Relaxed structures from a DFT study of SF6 adsorbed on bare Cu(111)

They can include metastable forms and reference structures, such as a clean host or a free molecule. Learned potentials proposed many of the starting structures, and made any amorphous part.

A slab (Cu64F6S), relaxed in r2SCAN+rVV10 with the first 32 atoms held:
71
Lattice="10.07 0 0 -5.035 8.7209 0 0 0 27" pbc="T T F"
Cu 0 1.454 5
Cu 2.518 1.454 5
Cu 5.035 1.454 5
Cu 7.553 1.454 5
Cu -1.259 3.634 5
Cu 1.259 3.634 5
Cu 3.776 3.634 5
Cu 6.294 3.634 5
Cu -2.518 5.814 5
Cu 0 5.814 5
Cu 2.518 5.814 5
Cu 5.035 5.814 5
Cu -3.776 7.994 5
Cu -1.259 7.994 5
Cu 1.259 7.994 5
Cu 3.776 7.994 5
Cu 1.259 0.727 7.056
Cu 3.776 0.727 7.056
Cu 6.294 0.727 7.056
Cu 8.811 0.727 7.056
Cu 0 2.907 7.056
Cu 2.518 2.907 7.056
Cu 5.035 2.907 7.056
Cu 7.553 2.907 7.056
Cu -1.259 5.087 7.056
Cu 1.259 5.087 7.056
Cu 3.776 5.087 7.056
Cu 6.294 5.087 7.056
Cu -2.518 7.267 7.056
Cu 0 7.267 7.056
Cu 2.518 7.267 7.056
Cu 5.035 7.267 7.056
Cu 2.48 0.021 9.097
Cu 4.998 0.022 9.097
Cu 7.517 0.022 9.097
Cu 10.034 0.022 9.097
Cu 1.222 2.2 9.097
Cu 3.74 2.201 9.098
Cu 6.257 2.202 9.098
Cu 8.775 2.201 9.098
Cu -0.037 4.381 9.098
Cu 2.481 4.381 9.097
Cu 4.999 4.381 9.098
Cu 7.516 4.381 9.099
Cu -1.296 6.562 9.097
Cu 1.222 6.562 9.098
Cu 3.741 6.562 9.097
Cu 6.257 6.562 9.098
Cu -0.046 1.48 11.129
Cu 2.472 1.48 11.129
Cu 4.989 1.481 11.129
Cu 7.507 1.481 11.129
Cu -1.305 3.66 11.129
Cu 1.213 3.659 11.126
Cu 3.731 3.659 11.129
Cu 6.247 3.66 11.13
Cu -2.565 5.84 11.129
Cu -0.048 5.839 11.123
Cu 2.474 5.839 11.123
Cu 4.99 5.84 11.129
Cu -3.822 8.021 11.129
Cu -1.306 8.022 11.126
Cu 1.213 8.023 11.123
Cu 3.732 8.021 11.126
F 2.27 5.849 14.19
F 0.046 6.015 14.188
F 1.301 7.858 14.192
S 1.205 6.572 15.104
F 1.108 5.288 16.007
F 2.362 7.129 16.011
F 0.141 7.295 16.009

A slab (Cu64F6S), relaxed in r2SCAN+rVV10 with the first 32 atoms held:
71
Lattice="10.07 0 0 -5.035 8.7209 0 0 0 27" pbc="T T F"
Cu 0 1.454 5
Cu 2.518 1.454 5
Cu 5.035 1.454 5
Cu 7.553 1.454 5
Cu -1.259 3.634 5
Cu 1.259 3.634 5
Cu 3.776 3.634 5
Cu 6.294 3.634 5
Cu -2.518 5.814 5
Cu 0 5.814 5
Cu 2.518 5.814 5
Cu 5.035 5.814 5
Cu -3.776 7.994 5
Cu -1.259 7.994 5
Cu 1.259 7.994 5
Cu 3.776 7.994 5
Cu 1.259 0.727 7.056
Cu 3.776 0.727 7.056
Cu 6.294 0.727 7.056
Cu 8.811 0.727 7.056
Cu 0 2.907 7.056
Cu 2.518 2.907 7.056
Cu 5.035 2.907 7.056
Cu 7.553 2.907 7.056
Cu -1.259 5.087 7.056
Cu 1.259 5.087 7.056
Cu 3.776 5.087 7.056
Cu 6.294 5.087 7.056
Cu -2.518 7.267 7.056
Cu 0 7.267 7.056
Cu 2.518 7.267 7.056
Cu 5.035 7.267 7.056
Cu 2.481 0.021 9.098
Cu 4.998 0.021 9.098
Cu 7.516 0.02 9.098
Cu 10.033 0.021 9.098
Cu 1.222 2.201 9.098
Cu 3.739 2.201 9.099
Cu 6.257 2.2 9.097
Cu 8.775 2.2 9.098
Cu -0.036 4.382 9.098
Cu 2.48 4.382 9.098
Cu 4.997 4.382 9.097
Cu 7.516 4.381 9.098
Cu -1.295 6.562 9.097
Cu 1.222 6.562 9.098
Cu 3.738 6.562 9.097
Cu 6.256 6.562 9.098
Cu -0.046 1.479 11.13
Cu 2.471 1.48 11.13
Cu 4.988 1.48 11.129
Cu 7.506 1.479 11.127
Cu -1.304 3.659 11.125
Cu 1.212 3.66 11.13
Cu 3.728 3.66 11.128
Cu 6.245 3.658 11.121
Cu -2.564 5.842 11.123
Cu -0.045 5.84 11.127
Cu 2.471 5.84 11.13
Cu 4.987 5.842 11.125
Cu -3.823 8.022 11.129
Cu -1.305 8.021 11.128
Cu 1.213 8.02 11.13
Cu 3.73 8.021 11.13
F 5.976 4.173 14.18
F -2.589 5.819 14.18
F -1.918 3.694 14.262
S 7.175 4.588 15.121
F 6.198 5.481 15.97
F 6.869 3.358 16.052
F -1.698 5.002 16.052

A slab (Cu64F6S), relaxed in r2SCAN+rVV10 with the first 32 atoms held:
71
Lattice="10.07 0 0 -5.035 8.7209 0 0 0 27" pbc="T T F"
Cu 0 1.454 5
Cu 2.518 1.454 5
Cu 5.035 1.454 5
Cu 7.553 1.454 5
Cu -1.259 3.634 5
Cu 1.259 3.634 5
Cu 3.776 3.634 5
Cu 6.294 3.634 5
Cu -2.518 5.814 5
Cu 0 5.814 5
Cu 2.518 5.814 5
Cu 5.035 5.814 5
Cu -3.776 7.994 5
Cu -1.259 7.994 5
Cu 1.259 7.994 5
Cu 3.776 7.994 5
Cu 1.259 0.727 7.056
Cu 3.776 0.727 7.056
Cu 6.294 0.727 7.056
Cu 8.811 0.727 7.056
Cu 0 2.907 7.056
Cu 2.518 2.907 7.056
Cu 5.035 2.907 7.056
Cu 7.553 2.907 7.056
Cu -1.259 5.087 7.056
Cu 1.259 5.087 7.056
Cu 3.776 5.087 7.056
Cu 6.294 5.087 7.056
Cu -2.518 7.267 7.056
Cu 0 7.267 7.056
Cu 2.518 7.267 7.056
Cu 5.035 7.267 7.056
Cu 2.48 0.022 9.098
Cu 4.998 0.021 9.098
Cu 7.517 0.022 9.098
Cu 10.033 0.021 9.098
Cu 1.222 2.2 9.098
Cu 3.74 2.201 9.098
Cu 6.257 2.201 9.099
Cu 8.775 2.2 9.098
Cu -0.037 4.38 9.096
Cu 2.481 4.381 9.098
Cu 4.998 4.381 9.098
Cu 7.516 4.381 9.098
Cu -1.297 6.562 9.096
Cu 1.223 6.562 9.096
Cu 3.741 6.562 9.098
Cu 6.256 6.562 9.098
Cu -0.046 1.48 11.129
Cu 2.471 1.48 11.13
Cu 4.989 1.48 11.129
Cu 7.507 1.48 11.13
Cu -1.305 3.659 11.127
Cu 1.213 3.659 11.127
Cu 3.73 3.66 11.13
Cu 6.248 3.66 11.13
Cu -2.565 5.841 11.126
Cu -0.046 5.84 11.115
Cu 2.473 5.841 11.127
Cu 4.989 5.84 11.13
Cu -3.822 8.021 11.129
Cu -1.306 8.022 11.126
Cu 1.214 8.021 11.126
Cu 3.73 8.021 11.129
F -1.152 5.295 14.262
F 1.077 5.298 14.276
F -0.039 7.227 14.264
S -0.044 5.942 15.181
F -0.048 4.658 16.089
F -1.164 6.586 16.078
F 1.063 6.588 16.092

A slab (Cu64F6S), relaxed in r2SCAN+rVV10 with the first 32 atoms held:
71
Lattice="10.07 0 0 -5.035 8.7209 0 0 0 27" pbc="T T F"
Cu 0 1.454 5
Cu 2.518 1.454 5
Cu 5.035 1.454 5
Cu 7.553 1.454 5
Cu -1.259 3.634 5
Cu 1.259 3.634 5
Cu 3.776 3.634 5
Cu 6.294 3.634 5
Cu -2.518 5.814 5
Cu 0 5.814 5
Cu 2.518 5.814 5
Cu 5.035 5.814 5
Cu -3.776 7.994 5
Cu -1.259 7.994 5
Cu 1.259 7.994 5
Cu 3.776 7.994 5
Cu 1.259 0.727 7.056
Cu 3.776 0.727 7.056
Cu 6.294 0.727 7.056
Cu 8.811 0.727 7.056
Cu 0 2.907 7.056
Cu 2.518 2.907 7.056
Cu 5.035 2.907 7.056
Cu 7.553 2.907 7.056
Cu -1.259 5.087 7.056
Cu 1.259 5.087 7.056
Cu 3.776 5.087 7.056
Cu 6.294 5.087 7.056
Cu -2.518 7.267 7.056
Cu 0 7.267 7.056
Cu 2.518 7.267 7.056
Cu 5.035 7.267 7.056
Cu 2.491 0.022 9.085
Cu 5.015 0.02 9.108
Cu 7.525 0.003 9.099
Cu 10.036 0.02 9.106
Cu 1.219 2.193 9.11
Cu 3.759 2.192 9.109
Cu 6.253 2.204 9.097
Cu 8.795 2.203 9.099
Cu -0.041 4.371 9.11
Cu 2.488 4.377 9.078
Cu 5.016 4.37 9.109
Cu 7.525 4.367 9.108
Cu -1.282 6.554 9.087
Cu 1.229 6.571 9.11
Cu 3.745 6.569 9.111
Cu 6.261 6.552 9.085
Cu 7.514 1.476 11.007
Cu 2.483 1.474 11.112
Cu 1.238 3.663 11.122
Cu 3.724 3.664 11.123
Cu -0.036 5.835 11.11
Cu 2.481 5.817 11.122
Cu 5 5.833 11.112
Cu -2.551 5.862 11.097
Cu -3.784 7.999 11.096
Cu -1.317 7.999 11.096
Cu 0.008 1.489 11.162
Cu 4.962 1.488 11.161
Cu -1.26 3.682 11.166
Cu 6.227 3.679 11.161
Cu 1.217 7.971 11.166
Cu 3.75 7.969 11.162
F 5.804 0.488 12.805
F 9.244 0.478 12.783
F 7.513 3.45 12.805
S 7.513 1.476 13.937
F 7.515 0.157 14.773
F 6.37 2.136 14.768
F 8.656 2.135 14.772

A slab (Cu64F6S), relaxed in rev-vdW-DF2 with the first 32 atoms held:
71
Lattice="10.204 0 0 -5.102 8.8369 0 0 0 27.3591" pbc="T T F"
Cu 0 1.473 5.066
Cu 2.551 1.473 5.066
Cu 5.102 1.473 5.066
Cu 7.653 1.473 5.066
Cu -1.276 3.682 5.066
Cu 1.276 3.682 5.066
Cu 3.826 3.682 5.066
Cu 6.378 3.682 5.066
Cu -2.551 5.891 5.066
Cu 0 5.891 5.066
Cu 2.551 5.891 5.066
Cu 5.102 5.891 5.066
Cu -3.826 8.1 5.066
Cu -1.276 8.1 5.066
Cu 1.276 8.1 5.066
Cu 3.826 8.1 5.066
Cu 1.276 0.737 7.15
Cu 3.826 0.737 7.15
Cu 6.378 0.737 7.15
Cu 8.928 0.737 7.15
Cu 0 2.946 7.15
Cu 2.551 2.946 7.15
Cu 5.102 2.946 7.15
Cu 7.653 2.946 7.15
Cu -1.276 5.155 7.15
Cu 1.276 5.155 7.15
Cu 3.826 5.155 7.15
Cu 6.378 5.155 7.15
Cu -2.551 7.364 7.15
Cu 0 7.364 7.15
Cu 2.552 7.364 7.15
Cu 5.102 7.364 7.15
Cu 2.518 0.019 9.216
Cu 5.068 0.02 9.215
Cu 7.621 0.02 9.215
Cu 10.172 0.02 9.216
Cu 1.243 2.228 9.216
Cu 3.794 2.228 9.217
Cu 6.345 2.229 9.217
Cu 8.896 2.229 9.217
Cu -0.033 4.437 9.216
Cu 2.518 4.436 9.216
Cu 5.069 4.437 9.217
Cu 7.62 4.438 9.217
Cu -1.309 6.647 9.216
Cu 1.243 6.647 9.215
Cu 3.795 6.647 9.215
Cu 6.345 6.647 9.217
Cu -0.039 1.496 11.278
Cu 2.512 1.496 11.278
Cu 5.062 1.496 11.277
Cu 7.614 1.496 11.277
Cu -1.315 3.705 11.278
Cu 1.236 3.705 11.276
Cu 3.787 3.705 11.277
Cu 6.338 3.705 11.278
Cu -2.591 5.915 11.278
Cu -0.04 5.914 11.272
Cu 2.513 5.913 11.269
Cu 5.063 5.914 11.277
Cu -3.866 8.124 11.278
Cu -1.315 8.124 11.276
Cu 1.236 8.126 11.269
Cu 3.788 8.124 11.274
F 2.509 6.082 14.483
F 1.44 8.07 14.492
F 0.255 6.151 14.569
S 1.437 6.782 15.439
F 2.619 7.414 16.301
F 1.434 5.496 16.378
F 0.366 7.482 16.387

A slab (Cu64F6S), relaxed in vdW-DF2 with the first 32 atoms held:
71
Lattice="10.6168 0 0 -5.3084 9.1944 0 0 0 28.4661" pbc="T T F"
Cu 0 1.533 5.271
Cu 2.655 1.533 5.271
Cu 5.308 1.533 5.271
Cu 7.963 1.533 5.271
Cu -1.327 3.831 5.271
Cu 1.327 3.831 5.271
Cu 3.981 3.831 5.271
Cu 6.636 3.831 5.271
Cu -2.655 6.13 5.271
Cu 0 6.13 5.271
Cu 2.655 6.13 5.271
Cu 5.308 6.13 5.271
Cu -3.981 8.428 5.271
Cu -1.327 8.428 5.271
Cu 1.327 8.428 5.271
Cu 3.981 8.428 5.271
Cu 1.327 0.766 7.439
Cu 3.981 0.766 7.439
Cu 6.636 0.766 7.439
Cu 9.289 0.766 7.439
Cu 0 3.065 7.439
Cu 2.655 3.065 7.439
Cu 5.308 3.065 7.439
Cu 7.963 3.065 7.439
Cu -1.327 5.363 7.439
Cu 1.327 5.363 7.439
Cu 3.981 5.363 7.439
Cu 6.636 5.363 7.439
Cu -2.655 7.662 7.439
Cu 0 7.662 7.439
Cu 2.655 7.662 7.439
Cu 5.308 7.662 7.439
Cu 2.644 0.006 9.567
Cu 10.603 0.004 9.567
Cu 1.317 2.308 9.567
Cu 3.966 2.303 9.572
Cu 6.624 2.297 9.584
Cu 9.282 2.304 9.572
Cu -2.659 4.608 9.584
Cu -0.008 4.625 9.602
Cu 2.64 4.63 9.606
Cu 5.294 4.606 9.578
Cu -1.317 6.895 9.602
Cu 3.947 6.893 9.605
Cu 6.624 6.907 9.572
Cu 0.005 9.187 9.601
Cu 2.626 9.187 9.603
Cu 1.313 6.904 9.7
Cu -0.001 1.533 11.729
Cu 2.638 1.534 11.729
Cu 5.28 1.577 11.719
Cu 7.978 1.574 11.714
Cu -1.356 3.797 11.715
Cu 1.321 3.778 11.694
Cu 3.995 3.799 11.713
Cu 6.628 3.835 11.729
Cu -2.707 6.133 11.717
Cu 5.343 6.133 11.713
Cu -3.991 8.442 11.729
Cu -1.387 8.461 11.688
Cu 4.024 8.462 11.694
Cu -0.057 6.098 11.774
Cu 2.707 6.099 11.793
Cu 1.326 8.493 11.772
F -0.402 5.966 13.708
F 2.906 6.023 13.747
F 1.209 8.866 13.702
S 1.232 6.955 15.021
F 1.249 5.594 15.904
F 0.033 7.623 15.892
F 2.399 7.662 15.902

A slab (Cu64F6S), relaxed in rev-vdW-DF2 with the first 32 atoms held:
71
Lattice="10.204 0 0 -5.102 8.8369 0 0 0 27.3591" pbc="T T F"
Cu 0 1.473 5.066
Cu 2.551 1.473 5.066
Cu 5.102 1.473 5.066
Cu 7.653 1.473 5.066
Cu -1.276 3.682 5.066
Cu 1.276 3.682 5.066
Cu 3.826 3.682 5.066
Cu 6.378 3.682 5.066
Cu -2.551 5.891 5.066
Cu 0 5.891 5.066
Cu 2.551 5.891 5.066
Cu 5.102 5.891 5.066
Cu -3.826 8.1 5.066
Cu -1.276 8.1 5.066
Cu 1.276 8.1 5.066
Cu 3.826 8.1 5.066
Cu 1.276 0.737 7.15
Cu 3.826 0.737 7.15
Cu 6.378 0.737 7.15
Cu 8.928 0.737 7.15
Cu 0 2.946 7.15
Cu 2.551 2.946 7.15
Cu 5.102 2.946 7.15
Cu 7.653 2.946 7.15
Cu -1.276 5.155 7.15
Cu 1.276 5.155 7.15
Cu 3.826 5.155 7.15
Cu 6.378 5.155 7.15
Cu -2.551 7.364 7.15
Cu 0 7.364 7.15
Cu 2.552 7.364 7.15
Cu 5.102 7.364 7.15
Cu 2.529 0.019 9.203
Cu 5.088 0.018 9.228
Cu 7.631 0.001 9.216
Cu 10.174 0.017 9.226
Cu -1.287 2.228 9.216
Cu 1.241 2.219 9.229
Cu 3.813 2.218 9.227
Cu 6.342 2.23 9.213
Cu -0.036 4.426 9.23
Cu 2.526 4.432 9.196
Cu 5.088 4.425 9.227
Cu 7.63 4.422 9.229
Cu -1.294 6.638 9.205
Cu 6.35 6.637 9.203
Cu 1.251 6.655 9.23
Cu 3.801 6.653 9.23
Cu 7.62 1.492 11.146
Cu -2.577 5.933 11.244
Cu -3.826 8.1 11.242
Cu -1.325 8.102 11.244
Cu 0.017 1.505 11.306
Cu 2.525 1.488 11.264
Cu 5.034 1.505 11.304
Cu -1.266 3.727 11.31
Cu 1.263 3.707 11.271
Cu 3.782 3.708 11.273
Cu 6.315 3.724 11.303
Cu -0.029 5.908 11.262
Cu 2.523 5.889 11.271
Cu 5.076 5.906 11.264
Cu 1.242 8.07 11.31
Cu 3.807 8.069 11.306
F 5.986 0.531 12.97
F 9.317 0.513 12.95
F 7.634 3.386 12.97
S 7.636 1.482 14.224
F 7.632 0.145 15.086
F 6.47 2.155 15.064
F 8.792 2.156 15.085

A slab (Cu64F6S), relaxed in vdW-DF2 with the first 32 atoms held:
71
Lattice="10.6168 0 0 -5.3084 9.1944 0 0 0 28.4661" pbc="T T F"
Cu 0 1.533 5.271
Cu 2.655 1.533 5.271
Cu 5.308 1.533 5.271
Cu 7.963 1.533 5.271
Cu -1.327 3.831 5.271
Cu 1.327 3.831 5.271
Cu 3.981 3.831 5.271
Cu 6.636 3.831 5.271
Cu -2.655 6.13 5.271
Cu 0 6.13 5.271
Cu 2.655 6.13 5.271
Cu 5.308 6.13 5.271
Cu -3.981 8.428 5.271
Cu -1.327 8.428 5.271
Cu 1.327 8.428 5.271
Cu 3.981 8.428 5.271
Cu 1.327 0.766 7.439
Cu 3.981 0.766 7.439
Cu 6.636 0.766 7.439
Cu 9.289 0.766 7.439
Cu 0 3.065 7.439
Cu 2.655 3.065 7.439
Cu 5.308 3.065 7.439
Cu 7.963 3.065 7.439
Cu -1.327 5.363 7.439
Cu 1.327 5.363 7.439
Cu 3.981 5.363 7.439
Cu 6.636 5.363 7.439
Cu -2.655 7.662 7.439
Cu 0 7.662 7.439
Cu 2.655 7.662 7.439
Cu 5.308 7.662 7.439
Cu 2.645 0.014 9.567
Cu 5.309 0.013 9.61
Cu 10.596 0.012 9.607
Cu -1.324 2.312 9.587
Cu 1.304 2.3 9.6
Cu 3.98 2.299 9.597
Cu 6.608 2.315 9.58
Cu -0.026 4.596 9.601
Cu 2.642 4.604 9.557
Cu 5.307 4.598 9.596
Cu 7.952 4.59 9.611
Cu -1.332 6.899 9.571
Cu 1.315 6.918 9.601
Cu 3.968 6.915 9.6
Cu 6.619 6.896 9.567
Cu 2.644 9.185 9.587
Cu 7.939 1.546 11.551
Cu 2.646 1.534 11.729
Cu 1.343 3.851 11.733
Cu 3.944 3.853 11.735
Cu -0.013 6.137 11.726
Cu 2.645 6.106 11.733
Cu 5.303 6.136 11.729
Cu -2.664 6.17 11.698
Cu -3.954 8.412 11.695
Cu -1.367 8.416 11.698
Cu 0.071 1.575 11.767
Cu 5.22 1.577 11.765
Cu -1.265 3.889 11.773
Cu 6.553 3.885 11.765
Cu 1.308 8.345 11.773
Cu 3.98 8.346 11.767
F 6.345 0.59 13.403
F 9.63 0.571 13.387
F 7.969 3.403 13.403
S 7.972 1.527 14.79
F 6.778 2.216 15.642
F 7.964 0.163 15.671
F 9.149 2.217 15.671
